Relaxed structures: amorphous Hf58Sc30Al12 oxynitride with 43% N

A learned potential made each cell by melting and quenching, and DFT then relaxed it at 0 K.

A cell of the glass, with its volume free (Al5Hf23N25O34Sc12), relaxed in r2SCAN+rVV10:
99
Lattice="10.7088 0 0 0 10.7088 0 0 0 10.7088" pbc="T T T"
Hf 2.348 1.104 0.02
O 6.755 4.472 0.015
O 9.998 5.626 0.383
Hf 5.799 6.519 0.372
N 4.065 10.699 0.508
N 2.592 3.078 0.626
O 2.031 8.363 0.628
N 9.913 8.289 0.705
O 7.236 9.715 0.658
N 8.485 2.111 0.824
Sc 0.557 3.995 0.826
O 1.744 5.822 1.095
O 5.51 2.153 1.215
N 4.868 8.109 1.299
Sc 0.46 9.719 1.457
N 4.416 5.283 1.595
Hf 7.081 3.239 1.746
Hf 3.103 7.092 2.04
O 1.612 0.576 2.112
Sc 9.792 6.998 2.216
Al 7.849 9.463 2.247
Hf 3.857 3.023 2.32
O 7.281 5.273 2.394
Hf 4.574 9.991 2.411
O 9.361 10.395 2.452
N 10.566 3.347 2.625
Sc 9.394 1.709 2.69
Al 5.594 5.44 3.085
O 0.524 8.29 3.2
O 6.413 9.97 3.215
O 3.908 1.12 3.251
N 8.402 8.069 3.321
O 3.349 8.79 3.365
O 5.406 3.715 3.539
O 7.644 2.368 3.582
O 2.802 6.266 3.9
Hf 2.015 1.188 4.004
N 2.359 3.229 3.989
O 10.167 5.9 4.02
Sc 8.024 6.011 4.211
N 5.889 6.824 4.199
Sc 9.798 9.409 4.278
Hf 0.331 4.121 4.418
O 10.593 0.758 4.471
Sc 6.878 8.634 4.768
Al 6.465 2.978 4.968
Hf 1.239 7.243 4.966
Sc 4.148 7.546 5.021
N 7.225 4.61 5.453
Hf 3.216 4.344 5.657
O 8.269 10.134 5.676
O 10.433 8.297 5.838
O 2.329 0.469 5.892
O 7.886 7.145 5.885
O 4.905 3.153 6.018
Hf 9.416 1.198 6.071
N 10.105 3.27 6.064
N 1.327 5.489 6.113
N 2.55 8.266 6.114
O 7.555 2.072 6.349
O 5.421 8.723 6.255
N 4.179 5.957 6.459
Sc 6.173 6.11 6.578
N 5.101 0.57 6.731
Hf 8.318 3.903 6.967
Hf 3.685 9.888 7.104
Al 1.61 1.447 7.237
N 2.346 3.134 7.156
Hf 9.351 7.449 7.253
Hf 6.751 10.301 7.491
N 10.61 0.851 7.628
Hf 4.285 2.156 7.718
Sc 2.832 6.817 7.716
Hf 0.749 4.319 7.796
O 9.52 5.478 7.911
O 7.805 8.448 8.017
O 6.86 5.047 8.151
N 2.744 0.752 8.578
O 2.582 8.723 8.668
Sc 0.816 9.968 8.669
N 10.392 8.225 8.842
O 8.192 3.187 8.929
O 5.882 1.944 9.036
O 4.487 3.89 9.047
N 5.385 9.761 8.991
N 8.01 0.182 9.122
N 1.697 5.619 9.095
Al 6.294 3.676 9.203
O 0.067 3.262 9.569
Hf 9.44 1.599 9.744
N 4.336 6.687 9.702
Sc 8.5 5.189 9.804
Hf 8.523 8.869 9.911
Hf 3.994 8.826 10.146
Hf 3.289 4.904 10.28
O 7.626 7.005 10.286
Hf 0.653 7.107 10.343
N 0.392 0.283 10.412
Hf 6.132 0.506 10.402

A cell of the glass, with its volume free (Al5Hf23N25O34Sc12), relaxed in r2SCAN+rVV10:
99
Lattice="10.861 0 0 0 10.861 0 0 0 10.861" pbc="T T T"
O 5.56 5.523 0.044
O 8.804 3.13 0.126
Hf 10.52 2.003 0.215
Hf 4.657 2.113 0.215
Sc 7.646 1.042 0.376
Hf 7.193 4.279 0.419
O 5.519 8.32 0.726
N 8.353 9.85 0.657
Hf 2.038 4.053 0.818
O 0.423 0.274 0.925
O 3.395 9.933 1.031
O 5.736 0.313 1.239
Sc 7.62 8.014 1.151
O 7.703 5.892 1.513
Hf 9.933 5.949 1.458
N 3.126 2.245 1.552
N 6.162 2.945 1.616
O 0.42 3.018 1.846
O 3.561 5.142 1.828
Sc 5.079 6.495 1.797
Hf 2.156 0.176 2.005
O 0.998 5.449 1.959
O 8.951 1.307 2.059
N 9.633 7.861 2.062
Hf 9.856 10.103 2.118
Hf 4.928 9.402 2.464
O 3.681 7.841 2.943
N 6.563 7.769 2.96
Hf 6.485 1.387 3.101
Sc 4.242 3.603 3.102
N 9.207 4.46 3.072
N 0.892 9.574 3.127
Al 9.193 2.553 3.379
Sc 2.606 6.161 3.41
Hf 0.421 4.21 3.623
O 3.386 10.561 3.577
Hf 7.498 5.762 3.701
N 5.407 5.368 3.844
N 6 10.381 4.023
O 2.434 4.167 4.05
O 0.678 6.383 4.139
Hf 10.393 8.133 4.109
N 9.031 9.915 4.116
N 5.133 2.209 4.331
O 10.713 2.322 4.407
N 7.874 1.954 4.506
Hf 7.26 8.786 4.587
Sc 2.386 8.95 4.571
N 8.706 7.006 5.005
Sc 4.493 0.388 5.143
N 3.002 6.887 5.541
O 10.676 4.5 5.605
O 7.582 4.608 5.587
Hf 8.649 0.446 5.754
Hf 4.86 6.1 5.778
Hf 6.356 2.899 5.914
O 6.021 7.737 5.89
N 0.538 8.499 5.92
Al 9.132 5.351 5.995
O 3.434 9.768 6.137
Sc 1.075 6.181 6.224
O 10.523 0.616 6.533
Hf 0.456 2.618 6.47
O 7.733 9.624 6.531
N 4.95 4.273 6.935
N 4.843 1.425 7.024
O 2.126 1.581 7.064
Sc 9.199 7.945 7.063
Al 0.393 9.905 7.131
N 7.536 1.722 7.22
O 1.78 4.11 7.299
N 9.816 6.037 7.54
Sc 2.922 7.973 7.579
Hf 3.521 3.051 7.743
Sc 6.191 8.558 7.843
Hf 3.289 0.049 7.935
O 4.819 6.805 7.929
O 10.18 3.25 7.953
O 1.579 6.679 8.088
O 9.996 9.369 8.178
O 1.735 9.744 8.21
Al 6.092 1.059 8.393
O 4.267 9.15 8.607
Hf 8.443 2.717 8.766
N 7.837 7.75 8.833
Hf 5.416 5.19 8.923
Hf 0.601 5.087 9.034
Al 8.657 6.081 9.024
N 7.403 4.655 9.086
N 6.605 10.313 9.117
Hf 8.54 9.807 9.475
N 4.081 0.843 9.606
O 4.152 3.631 9.586
N 9.169 0.989 9.742
O 6.534 2.168 9.814
O 0.961 3.127 10.082
O 2.078 5.414 10.273
N 9.913 5.721 10.334
Sc 4.893 9.9 10.365

A cell of the glass, with its volume free (Al4Hf24N26O33Sc12), relaxed in r2SCAN+rVV10:
99
Lattice="10.7394 0 0 0 10.7394 0 0 0 10.7394" pbc="T T T"
N 1.708 10.116 0.08
O 9.558 1.677 0.331
O 4.031 1.835 0.284
O 6.069 4.09 0.29
Sc 10.479 3.503 0.53
Sc 7.745 2.774 0.742
Hf 1.484 6.199 0.933
N 7.174 6.726 0.986
Hf 0.194 0.287 1.148
O 3.212 4.952 1.091
O 4.571 7.534 1.183
Hf 3.177 9.085 1.178
Sc 5.059 5.552 1.354
Sc 2.638 2.883 1.516
Hf 5.497 0.852 1.561
N 6.908 10 1.693
O 1.048 4.216 1.981
N 10.452 6.5 2.154
Hf 6.155 8.248 2.201
N 8.969 3.991 2.35
N 10.113 9.568 2.284
N 6.741 2.145 2.513
N 1.478 1.18 2.556
N 2.198 7.848 2.59
N 4.102 10.252 2.631
Hf 7.945 5.879 2.718
O 4.007 2.286 2.974
Hf 8.306 10.097 3.134
O 9.32 1.223 3.224
N 5.938 5.304 3.299
O 7.908 7.961 3.298
Hf 0.317 8.054 3.286
Al 8.275 2.648 3.432
Al 3.075 0.831 3.521
Hf 10.612 4.894 3.493
Sc 5.531 3.123 4.04
Al 3.307 7.968 4.114
O 5.161 8.037 4.093
Hf 0.33 1.189 4.348
O 0.249 3.227 4.599
O 8.788 5.612 4.612
Al 5.268 6.294 4.73
N 0.554 6.544 4.83
O 3.463 6.361 4.92
N 7.5 10.321 5.049
N 7.516 3.065 5.061
O 0.3 9.79 5.097
N 2.368 1.117 5.289
O 3.106 9.122 5.443
Sc 5.355 9.803 5.443
N 5.265 1.139 5.621
O 4.57 3.899 5.863
Hf 7.325 1.271 6.12
N 9.738 1.336 6.065
Hf 9.709 6.726 6.126
N 6.217 6.25 6.324
Hf 7.44 4.587 6.398
Hf 1.893 6.102 6.417
Sc 9.366 10.047 6.388
O 8.467 8.217 6.533
Hf 3.792 2.126 6.642
Hf 10.401 3.227 6.619
Hf 1.818 10.271 6.551
N 1.459 4.211 7.001
N 9.321 4.925 7.116
O 5.494 9.154 7.464
Hf 4.761 5.162 7.605
N 0.446 7.076 7.63
O 3.362 6.643 7.683
Hf 6.972 7.723 7.835
O 0.112 10.128 7.848
N 7.902 0.353 7.912
O 2.217 1.36 7.939
N 6.529 3.986 8.182
O 4.801 1.151 8.345
O 2.597 9.42 8.283
O 10.511 2.632 8.562
N 3.754 3.626 8.562
Hf 1.771 3.298 8.859
Sc 9.583 0.816 8.985
Hf 10.151 5.76 8.963
O 5.564 6.568 9.018
N 8.414 6.819 9.017
Sc 3.995 8.05 8.997
Hf 6.283 10.6 9.095
Hf 0.811 8.795 9.368
Sc 3.035 0.49 9.65
Hf 5.361 2.808 9.552
O 7.093 8.876 9.604
Sc 7.208 5.437 9.901
O 0.944 4.849 10.089
O 9.863 9.826 10.158
O 8.934 4.363 10.266
O 2.455 7.576 10.342
O 4.456 9.809 10.267
O 10.643 7.252 10.397
N 6.628 1.353 10.47
O 1.455 2.292 10.667
Sc 8.629 8.149 10.702

A cell of the glass, with its volume free (Al5Hf23N25O34Sc12), relaxed in r2SCAN+rVV10:
99
Lattice="10.7912 0 0 0 10.7912 0 0 0 10.7912" pbc="T T T"
Sc 1.762 1.565 0.14
N 10.634 2.676 0.137
N 4.001 6.624 0.338
O 5.182 2.517 0.411
Sc 3.756 4.424 0.386
N 7.729 7.41 0.38
Hf 4.845 0.548 0.475
O 9.592 5.494 0.55
Hf 0.57 4.457 0.659
O 6.27 4.693 0.762
Hf 0.099 9.259 0.818
Hf 9.415 1.391 1.089
Hf 3.528 8.494 1.15
O 9.067 10.12 1.064
O 2.236 3.157 1.235
O 3.045 0.179 1.325
Sc 7.291 9.166 1.362
O 5.22 9.284 1.591
Al 8.771 6.696 1.748
O 0.377 0.692 1.963
Hf 6.34 3.131 2.134
O 1.669 8.987 2.107
O 10.271 7.677 2.242
N 8.41 2.649 2.344
O 4.132 4.259 2.34
O 5.497 1.229 2.474
N 0.655 4.936 2.648
O 3.351 7.274 2.945
O 7.905 8.15 2.959
Hf 1.891 0.138 3.116
Sc 1.156 6.89 3.101
Sc 2.212 3.635 3.249
O 8.549 5.607 3.154
Al 4.196 5.713 3.261
O 5.722 6.511 3.537
Hf 9.68 3.896 3.55
O 6.154 3.922 3.88
Al 4.836 0.573 3.994
O 2.997 1.73 3.951
O 3.587 10.03 4.057
O 6.085 9.927 4.229
Sc 9.318 7.943 4.25
O 0.569 2.878 4.381
Hf 4.998 8.217 4.402
N 3.232 5.011 4.685
Hf 7.048 5.542 4.86
N 0.418 6.815 5.049
N 1.003 10.563 5.022
Sc 4.71 3.405 5.32
N 8.856 4.208 5.401
N 5.489 1.416 5.546
O 8.701 9.395 5.602
Al 2.56 9.707 5.64
Sc 1.639 1.878 5.746
O 8.472 6.825 5.686
N 3.386 8.099 5.744
Hf 7.061 0.083 5.77
Hf 2.324 6.328 5.935
N 5.955 7.337 6.107
N 6.161 4.401 6.372
Hf 10.036 5.556 6.471
Hf 10.237 10.478 6.56
N 3.295 2.747 6.824
N 8.565 1.066 6.893
Sc 7.812 3.121 6.917
O 1.146 4.921 6.997
N 3.35 10.391 7.149
Hf 7.618 8.035 7.221
O 0.457 1.269 7.283
N 6.309 9.877 7.368
Hf 4.521 1.271 7.54
Hf 4.491 8.566 7.607
O 0.681 9.204 7.604
Sc 5.413 5.684 7.694
N 3.325 6.391 7.848
N 9.387 6.902 8.038
N 9.453 3.977 8.188
Hf 2.525 4.085 8.275
N 6.348 1.907 8.38
O 8.983 9.505 8.365
O 6.038 7.562 8.705
Al 10.341 8.337 8.684
Hf 7.488 0.25 8.813
Hf 10.298 2.264 8.86
Sc 2.154 10.24 8.862
O 1.549 2.566 9.098
O 4.426 4.186 9.144
N 6.966 5.227 9.079
Hf 8.887 5.521 9.438
O 3.603 0.947 9.614
Hf 2.461 6.989 9.621
Sc 6.187 3.408 9.693
N 3.465 8.874 9.675
O 8.744 1.396 9.919
N 1.966 5.064 10.118
N 0.573 7.933 10.149
O 0.668 10.763 10.22
Hf 6.098 6.505 10.554
O 6.556 10.531 10.551

A cell of the glass, with its volume free (Al5Hf22N25O32Sc12), relaxed in r2SCAN+rVV10:
96
Lattice="10.6175 0 0 0 10.6175 0 0 0 10.6175" pbc="T T T"
O 4.691 8.256 0.014
O 2.376 9.839 0.087
N 5.207 0.445 0.162
O 2.902 2.056 0.174
N 2.145 7.23 0.287
N 1.166 4.275 0.554
Al 4.576 2.03 0.836
Sc 7.683 4.151 0.761
Hf 5.416 6.394 0.783
O 9.125 5.674 0.941
O 0.079 0.963 0.961
N 9.892 8.396 1.18
Sc 6.269 9.608 1.195
Hf 2.205 5.688 1.598
Hf 3.189 8.594 1.609
N 7.019 7.627 1.703
Hf 9.241 10.324 1.657
Sc 1.037 2.623 1.917
O 6.221 5.046 2.096
O 7.944 2.764 2.204
N 3.943 6.652 2.358
N 4.873 2.539 2.588
Hf 9.8 6.766 2.576
O 4.711 9.575 2.555
O 7.352 10.594 2.598
O 2.19 1.387 3.019
O 2.659 4.092 3.072
O 1.951 9.111 3.061
N 1.014 6.372 3.183
Hf 6.593 1.676 3.328
Hf 4.629 4.738 3.295
N 10.52 3.293 3.411
Al 8.766 3.512 3.644
O 9.854 10.257 3.648
O 8.445 5.311 3.655
Hf 7.084 6.927 3.722
Sc 1.125 0.03 4.087
O 8.957 7.808 4.09
Al 5.212 9.568 4.197
Hf 3.569 2.119 4.299
Sc 1.069 4.544 4.344
O 5.449 6.07 4.59
Sc 2.089 7.82 4.594
O 6.441 8.501 4.794
N 5.374 0.676 4.95
N 7.566 2.676 4.861
N 4.63 3.758 5.186
O 3.936 8.746 5.206
Al 9.51 9.092 5.252
O 2.644 0.733 5.496
O 2.092 3.272 5.637
O 1.955 6.052 5.749
N 0.844 9.157 5.667
Sc 6.603 4.323 5.797
O 8.321 10.19 6.125
O 7.173 6.282 6.246
Hf 7.066 1.22 6.443
O 10.253 1.931 6.42
Sc 5.43 7.437 6.352
Hf 4.103 10.355 6.634
Hf 3.315 4.557 6.656
Sc 1.473 1.842 6.922
O 9.54 7.869 6.874
Hf 0.617 6.494 7.3
O 4.742 5.8 7.535
Al 1.231 9.5 7.488
N 6.938 3.297 7.582
N 9.817 4.952 7.626
Sc 8.312 6.461 7.777
N 5.631 0.449 7.95
Hf 9.398 2.943 7.918
N 4.4 8.553 7.867
N 2.576 0.192 8.075
O 3.886 3.279 8.104
Sc 8.739 9.669 8.139
O 8.29 1.096 8.168
N 2.016 5.311 8.315
N 1.694 7.943 8.294
N 0.809 2.59 8.802
O 7.621 8.115 8.767
Hf 5.68 4.348 8.919
N 0.047 10.023 8.887
Hf 3.316 6.903 8.992
O 9.975 6.92 9.412
Hf 4.127 9.971 9.414
Hf 6.789 1.15 9.588
Hf 2.512 3.774 9.636
Hf 1.216 0.836 9.837
Sc 10.281 4.885 9.939
N 6.9 5.752 9.908
O 8.882 3.38 9.951
Hf 0.657 8.352 10.136
N 4.049 5.146 10.331
O 5.961 2.93 10.46
N 7.903 10.171 10.545
Hf 8.218 7.515 10.603

A cell of the glass, with its volume free (Al5Hf23N25O34Sc12), relaxed in r2SCAN+rVV10:
99
Lattice="10.8091 0 0 0 10.8091 0 0 0 10.8091" pbc="T T T"
Hf 6.81 7.631 0.061
Al 10.06 4.572 0.243
N 6.727 1.21 0.331
O 0.945 4.936 0.382
Hf 3.985 8.663 0.387
Hf 5.21 2.743 0.748
O 2.432 10.13 0.659
N 3.576 4.443 0.899
Sc 8.27 2.363 0.999
N 2.332 7.415 1.115
O 3.364 1.746 1.201
Hf 1.9 3.258 1.182
N 5.78 9.081 1.256
O 10.548 8.557 1.39
N 6.854 3.736 1.646
O 9.667 3.897 1.896
N 7.496 7.137 1.962
Sc 6.545 10.775 2.049
O 0.949 1.593 2.277
Al 9.117 7.988 2.304
Hf 8.106 5.243 2.4
O 5.347 1.64 2.562
O 8.24 9.53 2.649
Sc 2.641 0.572 2.722
Sc 3.377 5.716 2.722
Hf 1.291 8.209 2.782
N 8.431 1.609 3.099
O 1.384 4.027 3.118
O 9.888 6.534 3.086
Al 6.227 8.164 3.07
N 4.778 7.028 3.345
O 2.635 9.5 3.404
Hf 6.706 2.732 3.611
Hf 10.469 2.651 3.566
N 2.065 6.824 3.949
O 5.647 9.816 3.86
O 4.346 4.308 4.044
Hf 9.211 10.589 4.079
N 7.346 4.622 4.184
Sc 0.473 5.551 4.221
O 10.568 8.955 4.228
O 2.743 1.268 4.709
Sc 5.623 5.844 4.799
O 6.927 7.678 4.792
Sc 3.584 8.082 4.772
N 10.567 1.099 4.96
N 10.215 3.958 5.161
N 5.651 1.874 5.282
Hf 3.807 2.898 5.297
Hf 6.019 10.669 5.639
N 8.017 10.536 5.69
Sc 8.411 4.613 5.92
Hf 0.228 8.31 6.12
O 4.211 6.536 6.171
N 0.653 6.244 6.322
Hf 1.36 1.042 6.375
N 2.288 8.642 6.449
O 6.821 5.797 6.572
Hf 9.109 1.296 6.709
N 2.242 3.116 6.653
Hf 7.105 7.847 6.748
O 5.313 9.083 6.822
Al 6.135 2.321 7.04
N 7.857 2.9 7.032
Hf 0.446 4.279 7.055
N 9.073 8.014 7.149
O 10.762 10.22 7.053
O 4.873 3.548 7.159
Sc 2.56 6.57 7.388
N 10.795 2.153 7.537
O 5.994 0.703 7.663
Hf 3.512 9.398 7.925
O 2.592 0.38 8.003
O 9.347 4.843 7.95
Hf 5.74 5.264 8.276
O 8.727 0.647 8.602
Hf 3.085 3.446 8.559
O 1.491 4.989 8.662
Hf 9.461 9.532 8.664
Al 8.341 3.543 8.756
N 3.834 5.354 8.774
O 6.945 6.837 8.787
Sc 9.088 6.615 8.866
O 10.57 7.871 9.341
N 2.671 8.038 9.27
O 6.744 3.982 9.355
Hf 10.748 1.624 9.465
Sc 6.583 10.802 9.511
O 4.429 2.296 9.647
N 7.777 9.087 9.725
O 4.544 10.071 9.694
O 0.1 10.447 9.938
N 1.708 2.421 9.987
Sc 3.095 0.826 10.144
N 9.448 3.046 10.157
Hf 2.7 5.908 10.44
O 4.916 6.956 10.64
Hf 1.038 8.74 10.587
O 8.911 5.871 10.771
